Relaxed structures: P42/nmc HfO2(101) on I-42d CuAlS2(101)

4 cells of HfO2(101) on 3 of CuAlS2(101), with [10-1] along [11-1]; the film is strained by +2.5% and +1.2% in the plane and −1.8% along its normal. The learned potential PET-MAD placed the film on the substrate, for up to three pairs of terminations. DFT then relaxed up to 6 Å on each side of the interface, with the rest of the substrate held and the rest of the film rigid, and the same atoms of each slab alone.

The interface (24 Al, 24 Cu, 56 Hf, 112 O and 48 S atoms), relaxed in r2SCAN+rVV10:
264
Lattice="-2.6386 5.8518 0 -13.193 -5.8518 0 0 0 51.84" pbc="T T F"
S -14.845 -1.872 6.75
S -9.568 -1.872 6.75
S -4.291 -1.872 6.75
Cu -13.29 -3.168 7.359
Cu -8.013 -3.168 7.359
Cu -5.374 2.683 7.359
Cu -13.519 -0.597 7.988
Cu -8.242 -0.597 7.988
Cu -2.965 -0.597 7.988
S -11.763 -4.327 8.288
S -9.125 1.525 8.288
S -3.848 1.525 8.288
Al -10.469 -2.465 8.692
Al -7.831 3.387 8.692
Al -2.554 3.387 8.692
S -11.804 -0.74 9.406
S -6.527 -0.74 9.406
S -3.888 5.112 9.406
Al -13.202 -4.789 9.987
Al -10.564 1.062 9.987
Al -5.286 1.062 9.987
S -9.246 -3.051 10.545
S -6.608 2.801 10.545
S -1.331 2.801 10.545
Cu -13.194 -1.281 11.149
Cu -7.917 -1.281 11.149
Cu -5.279 4.571 11.149
S -14.547 0.474 11.743
S -9.27 0.474 11.743
S -3.993 0.474 11.743
Cu -10.554 -3.618 12.332
Cu -7.916 2.234 12.332
Cu -2.639 2.234 12.332
S -11.874 -1.842 12.952
S -6.596 -1.842 12.952
S -3.958 4.01 12.952
Al -10.554 -0.097 13.51
Al -5.277 -0.097 13.51
Al -2.639 5.755 13.51
S -11.839 1.663 14.099
S -6.562 1.664 14.099
S -1.285 1.664 14.099
Al -13.193 -2.428 14.687
Al -7.916 -2.428 14.687
Al -5.277 3.424 14.687
S -14.512 -0.683 15.245
S -9.235 -0.683 15.245
S -3.958 -0.683 15.245
Cu -13.193 1.093 15.865
Cu -7.916 1.093 15.865
Cu -2.639 1.093 15.865
S -11.908 -2.999 16.454
S -9.27 2.853 16.454
S -3.993 2.853 16.454
Cu -10.554 -1.238 17.043
Cu -5.277 -1.238 17.043
Cu -2.639 4.614 17.043
S -11.874 0.538 17.662
S -6.596 0.538 17.662
S -1.319 0.538 17.662
Al -13.193 -3.569 18.22
Al -10.554 2.283 18.22
Al -5.277 2.283 18.22
S -14.477 -1.809 18.809
S -9.2 -1.809 18.809
S -6.562 4.043 18.809
Al -13.195 -0.062 19.383
Al -7.913 -0.035 19.367
Al -2.637 -0.041 19.435
S -9.131 1.788 19.871
S -11.909 -4.232 19.986
S -4.015 1.674 20.034
Cu -10.617 -2.44 20.497
Cu -2.664 3.464 20.559
Cu -5.232 -2.288 20.689
S -11.876 -0.644 21.099
S -6.669 -0.51 21.168
S -4.037 5.192 21.246
Cu -10.587 1.178 21.435
Cu -12.998 -4.936 21.955
Cu -5.322 1.213 21.975
S -14.317 -3.028 22.158
S -9.174 -2.903 22.199
S -6.747 2.965 22.647
Al -8.258 -0.886 22.745
Al -12.966 -1.402 22.935
Al -2.719 -1.133 23.052
S -9.574 0.791 23.412
S -14.173 0.323 23.751
S -3.891 0.659 23.795
Al -2.427 2.382 23.904
Al -10.057 -3.839 24.062
Al -8.545 2.667 24.058
S -11.388 -2.07 24.461
S -6.934 -1.211 24.465
S -3.757 4.091 24.5
O -1.342 2.277 25.202
O -12.086 1.513 25.68
O -8.553 2.47 25.819
O -9.55 -0.21 26.297
O -6.187 1.099 26.298
O -3.312 -1.206 26.454
O -13.018 -5.545 26.645
O -12.976 -1.567 26.767
Hf -13.629 0.343 26.755
Hf -7.57 -0.456 26.941
Hf -10.262 1.641 26.929
Hf -13.855 -3.51 26.964
Hf -10.866 -1.69 26.957
Hf -4.312 0.55 26.993
Hf -6.886 2.913 27.002
Hf -3.871 4.731 27.017
O -11.633 -3.6 27.446
O -8.617 -2.296 27.355
O -5.604 -1.043 27.506
O -2.206 0.847 27.475
O -4.77 2.658 27.7
O -2.119 3.718 27.727
O -11.512 0.113 27.793
O -8.212 1.252 27.871
O -13.869 0.171 28.83
O -10.316 1.913 28.983
O -7.035 3.208 28.995
O -4.125 0.509 29.081
O -3.951 4.784 29.066
O -13.845 -3.731 29.192
O -10.657 -2.082 29.163
O -7.441 -0.768 29.229
Hf -11.877 -3.919 29.731
Hf -8.664 -2.336 29.703
Hf -14.929 -1.585 29.699
Hf -2.118 0.684 29.72
Hf -5.397 -0.974 29.768
Hf -5.033 2.869 29.818
Hf -11.637 -0.146 29.858
Hf -8.309 1.356 29.899
O -3.01 2.679 30.299
O -12.93 -1.609 30.37
O -9.65 -0.103 30.419
O -6.268 1.267 30.364
O -12.937 -5.674 30.648
O -9.793 -4.215 30.567
O -6.363 -2.715 30.67
O -3.191 -1.294 30.677
O -12.005 -3.594 31.787
O -8.707 -2.131 31.787
O -5.409 -0.669 31.787
O -2.11 0.795 31.787
O -14.784 -1.822 32.093
O -11.486 -0.359 32.093
O -8.187 1.104 32.093
O -4.889 2.567 32.093
Hf -12.782 -1.89 32.615
Hf -9.484 -0.427 32.615
Hf -6.185 1.036 32.615
Hf -2.887 2.499 32.615
Hf -13.12 -5.497 32.697
Hf -9.822 -4.034 32.697
Hf -6.523 -2.571 32.697
Hf -3.225 -1.108 32.697
O -13.758 0.29 33.224
O -10.46 1.753 33.224
O -7.161 3.216 33.224
O -3.863 4.679 33.224
O -13.891 -3.79 33.526
O -10.593 -2.327 33.526
O -7.294 -0.864 33.526
O -3.996 0.598 33.526
O -12.859 -1.7 34.664
O -9.561 -0.237 34.664
O -6.263 1.225 34.664
O -2.964 2.689 34.664
O -15.638 0.072 34.971
O -12.34 1.535 34.971
O -9.041 2.998 34.971
O -5.743 4.461 34.971
Hf -13.636 0.004 35.493
Hf -10.338 1.467 35.493
Hf -7.039 2.93 35.493
Hf -3.741 4.393 35.493
Hf -13.974 -3.603 35.574
Hf -10.676 -2.14 35.574
Hf -7.377 -0.677 35.574
Hf -4.079 0.786 35.574
O -11.973 -3.668 36.102
O -8.675 -2.205 36.102
O -5.377 -0.742 36.102
O -2.079 0.721 36.102
O -14.745 -1.896 36.404
O -11.447 -0.433 36.404
O -8.148 1.03 36.404
O -4.85 2.493 36.404
O -13.713 0.194 37.542
O -10.415 1.657 37.542
O -7.117 3.12 37.542
O -3.818 4.583 37.542
O -13.853 -3.886 37.849
O -10.555 -2.423 37.849
O -7.257 -0.96 37.849
O -3.959 0.503 37.849
Hf -11.851 -3.954 38.37
Hf -8.553 -2.491 38.37
Hf -5.255 -1.028 38.37
Hf -1.956 0.435 38.37
Hf -14.828 -1.709 38.452
Hf -11.53 -0.246 38.452
Hf -8.231 1.217 38.452
Hf -4.933 2.68 38.452
O -12.827 -1.774 38.98
O -9.529 -0.311 38.98
O -6.231 1.152 38.98
O -2.933 2.615 38.98
O -15.599 -0.002 39.281
O -12.301 1.461 39.281
O -9.002 2.924 39.281
O -5.704 4.387 39.281
O -11.871 -3.731 40.424
O -8.572 -2.268 40.424
O -5.274 -0.805 40.424
O -1.976 0.658 40.424
O -14.724 -2.001 40.717
O -11.425 -0.538 40.717
O -8.127 0.925 40.717
O -4.829 2.388 40.717
Hf -12.736 -2.065 41.237
Hf -9.438 -0.602 41.237
Hf -6.14 0.861 41.237
Hf -2.842 2.324 41.237
Hf -13.114 -5.668 41.349
Hf -9.816 -4.205 41.349
Hf -6.518 -2.742 41.349
Hf -3.22 -1.279 41.349
O -13.739 0.108 41.873
O -10.441 1.571 41.873
O -7.143 3.034 41.873
O -3.845 4.497 41.873
O -13.718 -3.902 42.196
O -10.42 -2.439 42.196
O -7.122 -0.976 42.196
O -3.824 0.487 42.196
O -12.651 -1.763 43.255
O -9.352 -0.3 43.255
O -6.054 1.163 43.255
O -2.756 2.626 43.255
O -15.609 -0.146 43.555
O -12.311 1.317 43.555
O -9.013 2.78 43.555
O -5.715 4.243 43.555
Hf -13.674 -0.217 44.073
Hf -10.376 1.246 44.073
Hf -7.078 2.708 44.073
Hf -3.779 4.171 44.073
Hf -13.914 -3.697 44.236
Hf -10.616 -2.234 44.236
Hf -7.318 -0.771 44.236
Hf -4.019 0.692 44.236
O -11.895 -3.828 44.783
O -8.597 -2.365 44.783
O -5.298 -0.902 44.783
O -2 0.561 44.783
O -14.465 -1.926 45.068
O -11.167 -0.464 45.068
O -7.869 1 45.068
O -4.571 2.462 45.068

The strained slab of P42/nmc HfO2(101) alone (56 Hf and 112 O atoms), relaxed in r2SCAN+rVV10:
168
Lattice="-2.6386 5.8518 0 -13.193 -5.8518 0 0 0 33.6" pbc="T T F"
O -13.11 -1.667 7.293
O -9.811 -0.204 7.294
O -6.513 1.259 7.294
O -3.215 2.722 7.294
O -13.082 -5.621 7.563
O -9.783 -4.158 7.563
O -6.485 -2.695 7.563
O -3.187 -1.232 7.563
Hf -13.699 0.092 8.115
Hf -10.401 1.556 8.115
Hf -7.103 3.018 8.115
Hf -3.805 4.481 8.115
Hf -13.948 -3.386 8.273
Hf -10.65 -1.923 8.273
Hf -7.352 -0.46 8.273
Hf -4.054 1.003 8.273
O -12.003 -3.466 8.791
O -8.705 -2.003 8.791
O -5.407 -0.54 8.791
O -2.109 0.923 8.791
O -14.936 -1.805 9.079
O -11.638 -0.342 9.079
O -8.34 1.121 9.079
O -5.041 2.584 9.079
O -13.869 0.309 10.155
O -10.57 1.771 10.155
O -7.272 3.234 10.155
O -3.974 4.697 10.155
O -13.88 -3.696 10.461
O -10.582 -2.233 10.461
O -7.284 -0.77 10.461
O -3.986 0.693 10.461
Hf -11.861 -3.779 10.987
Hf -8.563 -2.316 10.987
Hf -5.264 -0.853 10.987
Hf -1.966 0.61 10.987
Hf -14.877 -1.528 11.101
Hf -11.579 -0.066 11.101
Hf -8.281 1.397 11.101
Hf -4.983 2.86 11.101
O -12.888 -1.596 11.62
O -9.59 -0.133 11.62
O -6.292 1.33 11.62
O -2.993 2.793 11.62
O -13.09 -5.7 11.907
O -9.792 -4.237 11.907
O -6.494 -2.774 11.907
O -3.195 -1.311 11.907
O -12.005 -3.586 13.054
O -8.707 -2.123 13.054
O -5.408 -0.66 13.054
O -2.11 0.803 13.054
O -14.784 -1.814 13.36
O -11.486 -0.351 13.36
O -8.187 1.112 13.36
O -4.889 2.575 13.36
Hf -12.782 -1.882 13.882
Hf -9.483 -0.419 13.882
Hf -6.185 1.044 13.882
Hf -2.887 2.507 13.882
Hf -13.12 -5.489 13.963
Hf -9.822 -4.026 13.963
Hf -6.523 -2.563 13.963
Hf -3.225 -1.1 13.963
O -13.758 0.298 14.491
O -10.46 1.761 14.491
O -7.161 3.224 14.491
O -3.863 4.687 14.491
O -13.891 -3.782 14.793
O -10.592 -2.319 14.793
O -7.294 -0.856 14.793
O -3.996 0.607 14.793
O -12.859 -1.692 15.931
O -9.561 -0.229 15.931
O -6.262 1.234 15.931
O -2.964 2.697 15.931
O -15.638 0.08 16.238
O -12.34 1.543 16.238
O -9.041 3.006 16.238
O -5.743 4.469 16.238
Hf -13.974 -3.595 16.841
Hf -10.676 -2.132 16.841
Hf -7.377 -0.669 16.841
Hf -13.636 0.012 16.759
Hf -4.079 0.794 16.841
Hf -10.337 1.475 16.759
Hf -7.039 2.938 16.759
Hf -3.741 4.401 16.759
O -11.973 -3.659 17.369
O -8.675 -2.196 17.369
O -5.377 -0.733 17.369
O -2.078 0.73 17.369
O -14.745 -1.888 17.67
O -11.447 -0.425 17.67
O -8.148 1.038 17.67
O -4.85 2.501 17.67
O -13.713 0.202 18.809
O -10.415 1.665 18.809
O -7.116 3.128 18.809
O -3.818 4.591 18.809
O -13.853 -3.878 19.116
O -10.555 -2.415 19.116
O -7.257 -0.952 19.116
O -3.958 0.511 19.116
Hf -11.851 -3.946 19.637
Hf -8.553 -2.483 19.637
Hf -5.254 -1.02 19.637
Hf -1.956 0.443 19.637
Hf -14.828 -1.701 19.718
Hf -11.53 -0.238 19.718
Hf -8.231 1.225 19.718
Hf -4.933 2.688 19.718
O -12.827 -1.765 20.246
O -9.529 -0.302 20.246
O -6.231 1.161 20.246
O -2.932 2.624 20.246
O -15.599 0.006 20.548
O -12.301 1.469 20.548
O -9.002 2.932 20.548
O -5.704 4.395 20.548
O -11.871 -3.723 21.691
O -8.572 -2.26 21.691
O -5.274 -0.797 21.691
O -1.976 0.666 21.691
O -14.724 -1.993 21.984
O -11.425 -0.53 21.984
O -8.127 0.933 21.984
O -4.829 2.396 21.984
Hf -12.736 -2.056 22.504
Hf -9.438 -0.593 22.504
Hf -6.14 0.87 22.504
Hf -2.842 2.333 22.504
Hf -13.114 -5.66 22.616
Hf -9.816 -4.197 22.616
Hf -6.518 -2.734 22.616
Hf -3.22 -1.271 22.616
O -13.739 0.116 23.14
O -10.441 1.58 23.14
O -7.143 3.042 23.14
O -3.845 4.505 23.14
O -13.718 -3.894 23.463
O -10.42 -2.431 23.463
O -7.122 -0.968 23.463
O -3.824 0.495 23.463
O -12.65 -1.755 24.522
O -9.352 -0.292 24.522
O -6.054 1.171 24.522
O -2.756 2.634 24.522
O -15.609 -0.137 24.822
O -12.311 1.326 24.822
O -9.013 2.788 24.822
O -5.715 4.251 24.822
Hf -13.674 -0.209 25.34
Hf -10.376 1.254 25.34
Hf -7.078 2.717 25.34
Hf -3.779 4.18 25.34
Hf -13.914 -3.689 25.503
Hf -10.616 -2.226 25.503
Hf -7.318 -0.763 25.503
Hf -4.019 0.7 25.503
O -11.895 -3.82 26.049
O -8.596 -2.357 26.049
O -5.298 -0.894 26.049
O -2 0.569 26.049
O -14.465 -1.918 26.334
O -11.167 -0.455 26.334
O -7.869 1.008 26.334
O -4.571 2.471 26.334

The interface (24 Al, 24 Cu, 56 Hf, 112 O and 48 S atoms), relaxed in r2SCAN+rVV10:
264
Lattice="-2.6386 5.8518 0 -13.193 -5.8518 0 0 0 51.84" pbc="T T F"
S -11.865 -4.226 6.579
S -9.227 1.626 6.579
S -3.95 1.626 6.579
S -11.886 -0.674 7.511
S -6.609 -0.674 7.511
S -3.97 5.178 7.511
Al -10.968 -2.648 7.737
Al -8.329 3.203 7.737
Al -3.052 3.203 7.737
Al -13.182 -4.879 8.216
Al -10.543 0.973 8.216
Al -5.266 0.973 8.216
S -14.42 -3.061 8.92
S -9.143 -3.061 8.92
S -6.504 2.791 8.92
Cu -13.037 -1.278 9.379
Cu -7.759 -1.278 9.379
Cu -5.121 4.574 9.379
S -14.541 0.417 10.033
S -9.264 0.417 10.033
S -3.987 0.417 10.033
Cu -10.596 -3.644 10.582
Cu -7.958 2.208 10.582
Cu -2.68 2.208 10.582
S -11.861 -1.848 11.259
S -6.584 -1.848 11.259
S -3.945 4.004 11.259
Al -10.554 -0.097 11.807
Al -5.277 -0.097 11.807
Al -2.639 5.755 11.807
S -11.839 1.663 12.396
S -6.562 1.664 12.396
S -1.285 1.664 12.396
Al -13.193 -2.428 12.985
Al -7.916 -2.428 12.985
Al -5.277 3.424 12.985
S -14.512 -0.683 13.542
S -9.235 -0.683 13.542
S -3.958 -0.683 13.542
Cu -13.193 1.093 14.162
Cu -7.916 1.093 14.162
Cu -2.639 1.093 14.162
S -11.908 -2.999 14.751
S -9.27 2.853 14.751
S -3.993 2.853 14.751
Cu -10.554 -1.238 15.34
Cu -5.277 -1.238 15.34
Cu -2.639 4.614 15.34
S -11.874 0.538 15.96
S -6.596 0.538 15.96
S -1.319 0.538 15.96
Al -13.193 -3.569 16.517
Al -10.554 2.283 16.517
Al -5.277 2.283 16.517
S -14.477 -1.809 17.106
S -9.2 -1.809 17.106
S -6.562 4.043 17.106
Al -13.193 -0.048 17.695
Al -7.916 -0.048 17.695
Al -2.639 -0.048 17.695
S -11.874 -4.156 18.253
S -9.235 1.696 18.253
S -3.958 1.696 18.253
Cu -10.554 -2.38 18.872
Cu -7.916 3.472 18.872
Cu -2.639 3.472 18.872
S -11.852 -0.593 19.429
S -6.618 -0.599 19.474
S -4.009 5.209 19.464
Cu -13.191 -4.761 20.024
Cu -10.55 1.193 20.086
Cu -5.252 1.15 20.114
S -14.473 -2.969 20.602
S -9.225 -2.869 20.678
S -6.628 2.925 20.71
Al -13.127 -1.257 21.165
Al -7.935 -1.112 21.239
Al -5.267 4.626 21.25
S -14.349 0.56 21.662
S -9.142 0.702 21.841
S -3.886 0.56 21.88
Al -10.468 -3.569 22.449
Al -2.452 2.266 22.439
Al -7.927 2.507 22.526
S -11.833 -1.799 22.937
S -3.789 4.047 22.885
S -6.671 -1.599 23.071
Cu -0.094 0.142 23.095
Cu -10.815 0.186 23.145
Cu -5.601 0.447 23.343
S -1.318 1.578 24.19
Cu -13.437 -2.261 24.302
S -12.133 1.554 24.272
Cu -8.144 -2.498 24.413
S -6.759 2.102 24.359
Cu -4.678 2.852 24.427
O -14.286 -1.883 26
O -4.184 2.257 26.176
O -8.7 -2.168 26.255
O -5.311 -1.107 26.418
O -11.324 -0.677 26.359
O -8.298 0.789 26.39
O -11.906 -4.061 26.567
O -1.936 0.266 26.747
Hf -13.929 -3.731 26.988
Hf -3.972 0.407 27.005
Hf -10.625 -2.496 27.082
Hf -7.324 -0.914 27.057
Hf -13.534 -0.257 27.121
Hf -7.28 2.624 27.058
Hf -10.235 0.892 27.206
Hf -3.769 4.112 27.217
O -12.207 1.408 27.637
O -9.215 2.775 27.641
O -5.773 3.993 27.615
O -15.455 -0.439 27.753
O -6.135 1.024 27.81
O -12.79 -2.023 27.971
O -2.577 2.6 28.016
O -9.424 -0.683 28.097
O -3.895 0.317 29.008
O -13.69 -4.13 29.052
O -10.589 -2.653 29.125
O -7.076 -1.077 29.076
O -13.612 -0.003 29.322
O -7.197 2.849 29.326
O -3.886 4.38 29.337
O -10.353 1.33 29.412
Hf -6.523 -2.876 29.904
Hf -15.66 0 29.856
Hf -6.122 0.731 29.918
Hf -12.402 1.506 29.901
Hf -5.869 4.384 29.898
Hf -12.698 -2.278 29.989
Hf -2.788 2.166 29.985
Hf -9.449 -0.733 30.094
O -14.709 -2.143 30.502
O -4.825 2.261 30.463
O -11.421 -0.717 30.567
O -8.09 0.751 30.551
O -11.891 -3.96 30.835
O -8.578 -2.461 30.783
O -5.262 -0.954 30.807
O -2.032 0.468 30.806
O -15.594 -0.173 31.955
O -12.296 1.29 31.955
O -8.997 2.753 31.955
O -5.699 4.215 31.955
O -12.815 -1.946 32.262
O -9.517 -0.483 32.262
O -6.218 0.98 32.262
O -2.92 2.443 32.262
Hf -14.817 -1.877 32.784
Hf -11.519 -0.415 32.784
Hf -8.22 1.048 32.784
Hf -4.922 2.511 32.784
Hf -11.84 -4.122 32.865
Hf -8.542 -2.66 32.865
Hf -5.244 -1.197 32.865
Hf -1.946 0.266 32.865
O -13.841 -4.058 33.393
O -10.543 -2.595 33.393
O -7.244 -1.132 33.393
O -3.946 0.331 33.393
O -13.708 0.023 33.694
O -10.41 1.486 33.694
O -7.111 2.949 33.694
O -3.813 4.412 33.694
O -14.74 -2.067 34.833
O -11.441 -0.604 34.833
O -8.143 0.859 34.833
O -4.845 2.321 34.833
O -11.961 -3.84 35.14
O -8.663 -2.377 35.14
O -5.364 -0.914 35.14
O -2.066 0.549 35.14
Hf -13.963 -3.772 35.661
Hf -10.665 -2.308 35.661
Hf -7.367 -0.846 35.661
Hf -13.625 -0.165 35.743
Hf -4.068 0.617 35.661
Hf -10.327 1.298 35.743
Hf -7.028 2.761 35.743
Hf -3.73 4.224 35.743
O -15.626 -0.1 36.27
O -12.327 1.363 36.27
O -9.029 2.826 36.27
O -5.731 4.289 36.27
O -12.854 -1.871 36.572
O -9.556 -0.408 36.572
O -6.257 1.055 36.572
O -2.959 2.518 36.572
O -13.886 -3.961 37.711
O -10.588 -2.498 37.711
O -7.289 -1.035 37.711
O -3.991 0.428 37.711
O -13.745 0.118 38.017
O -10.447 1.581 38.017
O -7.149 3.044 38.017
O -3.851 4.507 38.017
Hf -13.109 -5.665 38.539
Hf -9.811 -4.203 38.539
Hf -6.513 -2.74 38.539
Hf -3.214 -1.277 38.539
Hf -12.771 -2.059 38.62
Hf -9.473 -0.596 38.62
Hf -6.174 0.867 38.62
Hf -2.876 2.33 38.62
O -14.771 -1.994 39.148
O -11.473 -0.531 39.148
O -8.175 0.932 39.148
O -4.877 2.395 39.148
O -12 -3.765 39.45
O -8.702 -2.302 39.45
O -5.403 -0.84 39.45
O -2.105 0.624 39.45
O -15.728 -0.037 40.593
O -12.43 1.426 40.593
O -9.132 2.889 40.593
O -5.833 4.352 40.593
O -12.875 -1.767 40.886
O -9.577 -0.304 40.886
O -6.279 1.159 40.886
O -2.98 2.622 40.886
Hf -14.862 -1.703 41.405
Hf -11.564 -0.24 41.405
Hf -8.266 1.223 41.405
Hf -4.968 2.686 41.405
Hf -11.846 -3.952 41.518
Hf -8.547 -2.489 41.518
Hf -5.249 -1.026 41.518
Hf -1.951 0.437 41.518
O -13.859 -3.876 42.042
O -10.561 -2.413 42.042
O -7.263 -0.95 42.042
O -3.965 0.513 42.042
O -13.88 0.134 42.365
O -10.582 1.597 42.365
O -7.284 3.06 42.365
O -3.986 4.523 42.365
O -11.65 -0.542 43.424
O -8.352 0.921 43.424
O -5.053 2.384 43.424
O -1.755 3.847 43.424
O -11.989 -3.622 43.724
O -8.691 -2.159 43.724
O -5.393 -0.696 43.724
O -2.095 0.767 43.724
Hf -13.925 -3.55 44.241
Hf -10.626 -2.087 44.241
Hf -7.328 -0.624 44.241
Hf -4.03 0.839 44.241
Hf -13.684 -0.071 44.405
Hf -10.386 1.392 44.405
Hf -7.088 2.855 44.405
Hf -3.79 4.318 44.405
O -13.065 -5.792 44.951
O -9.767 -4.329 44.951
O -6.469 -2.866 44.951
O -3.171 -1.403 44.951
O -13.133 -1.841 45.236
O -9.835 -0.378 45.236
O -6.537 1.085 45.236
O -3.239 2.548 45.236
